Relaxed structures: Fm-3m Ag(100) on I4/mmm OsAl2(001)

5 cells of Ag(100) on 4 of OsAl2(001), with [031] along [010]; the film is strained by −2.4% and −2.4% in the plane and +3.3% along its normal. The learned potential PET-MAD placed the film on the substrate, for up to three pairs of terminations. DFT then relaxed up to 6 Å on each side of the interface, with the rest of the substrate held and the rest of the film rigid, and the same atoms of each slab alone.

The interface (Ag30Al48Os24), relaxed in r2SCAN+rVV10:
102
Lattice="6.2982 0 0 0 6.2982 0 0 0 50.4" pbc="T T F"
Al 0.006 0.002 7.183
Al 3.155 0.002 7.183
Al 0.006 3.151 7.183
Al 3.155 3.151 7.183
Os 1.58 1.575 8.498
Os 4.729 1.575 8.498
Os 1.58 4.724 8.498
Os 4.729 4.724 8.498
Al 0.004 0.001 9.819
Al 3.153 0.001 9.819
Al 0.004 3.15 9.819
Al 3.153 3.15 9.819
Al 1.576 1.575 11.298
Al 4.726 1.575 11.298
Al 1.576 4.724 11.298
Al 4.726 4.724 11.298
Os 0 0 12.603
Os 3.149 0 12.603
Os 0 3.149 12.603
Os 3.149 3.149 12.603
Al 1.575 1.575 13.941
Al 4.724 1.575 13.941
Al 1.575 4.724 13.941
Al 4.724 4.724 13.941
Al 0 0 15.409
Al 3.149 0 15.409
Al 0 3.149 15.409
Al 3.149 3.149 15.409
Os 1.575 1.575 16.746
Os 4.724 1.575 16.746
Os 1.575 4.724 16.746
Os 4.724 4.724 16.746
Al 0 0 18.083
Al 3.149 0 18.083
Al 0 3.149 18.083
Al 3.149 3.149 18.083
Al 1.575 1.575 19.551
Al 4.724 1.575 19.551
Al 1.575 4.724 19.551
Al 4.724 4.724 19.551
Os 0 0 20.888
Os 3.149 0 20.888
Os 0 3.149 20.888
Os 3.149 3.149 20.888
Al 1.575 1.575 22.225
Al 4.724 1.575 22.225
Al 1.575 4.724 22.225
Al 4.724 4.724 22.225
Al 0 0 23.694
Al 3.149 0 23.694
Al 0 3.149 23.694
Al 3.149 3.149 23.694
Os 1.575 1.575 25.031
Os 4.724 1.575 25.031
Os 1.575 4.724 25.031
Os 4.724 4.724 25.031
Al 6.296 0.003 26.375
Al 3.15 3.15 26.378
Al 6.297 3.148 26.379
Al 3.152 6.297 26.374
Al 1.583 1.572 27.842
Al 1.569 4.733 27.842
Al 4.725 4.726 27.847
Al 4.724 1.572 27.852
Os 6.296 0.016 29.12
Os 3.149 3.144 29.099
Os 6.296 3.154 29.098
Os 3.158 6.289 29.126
Al 1.557 1.535 30.522
Al 1.615 4.718 30.515
Al 4.787 4.747 30.547
Al 4.643 1.604 30.574
Ag 3.35 6.003 32.378
Ag 6.063 0.791 32.588
Ag 4.738 3.357 32.754
Ag 2.227 2.215 32.865
Ag 0.906 4.618 32.931
Ag 4.121 1.471 34.818
Ag 5.305 5.293 34.838
Ag 1.586 0.257 34.858
Ag 0.296 2.727 34.91
Ag 2.855 4.058 34.889
Ag 5.984 0.858 36.973
Ag 2.216 2.138 36.959
Ag 4.721 3.387 36.968
Ag 0.934 4.654 36.954
Ag 3.459 5.923 36.979
Ag 1.573 0.243 39.067
Ag 4.093 1.503 39.067
Ag 0.314 2.763 39.067
Ag 2.833 4.022 39.067
Ag 5.352 5.282 39.067
Ag 5.976 0.868 41.181
Ag 2.197 2.128 41.181
Ag 4.716 3.388 41.181
Ag 0.938 4.647 41.181
Ag 3.457 5.907 41.181
Ag 1.566 0.239 43.262
Ag 4.085 1.499 43.262
Ag 0.306 2.759 43.262
Ag 2.826 4.018 43.262
Ag 5.345 5.278 43.262

The strained slab of Fm-3m Ag(100) alone (Ag30), relaxed in r2SCAN+rVV10:
30
Lattice="6.2982 0 0 0 6.2982 0 0 0 24" pbc="T T F"
Ag 5.978 0.879 6.752
Ag 2.199 2.138 6.752
Ag 4.719 3.398 6.752
Ag 0.94 4.658 6.752
Ag 3.459 5.917 6.752
Ag 1.571 0.249 8.833
Ag 4.09 1.508 8.833
Ag 0.311 2.768 8.833
Ag 2.83 4.028 8.833
Ag 5.35 5.287 8.833
Ag 5.982 0.879 10.946
Ag 2.203 2.139 10.946
Ag 4.722 3.398 10.946
Ag 0.943 4.658 10.946
Ag 3.463 5.918 10.946
Ag 1.575 0.25 13.054
Ag 4.095 1.51 13.054
Ag 0.316 2.769 13.054
Ag 2.835 4.029 13.054
Ag 5.354 5.289 13.054
Ag 5.978 0.875 15.168
Ag 2.199 2.135 15.168
Ag 4.718 3.395 15.168
Ag 0.939 4.654 15.168
Ag 3.459 5.914 15.168
Ag 1.568 0.246 17.248
Ag 4.087 1.506 17.248
Ag 0.308 2.765 17.248
Ag 2.828 4.025 17.248
Ag 5.347 5.285 17.248
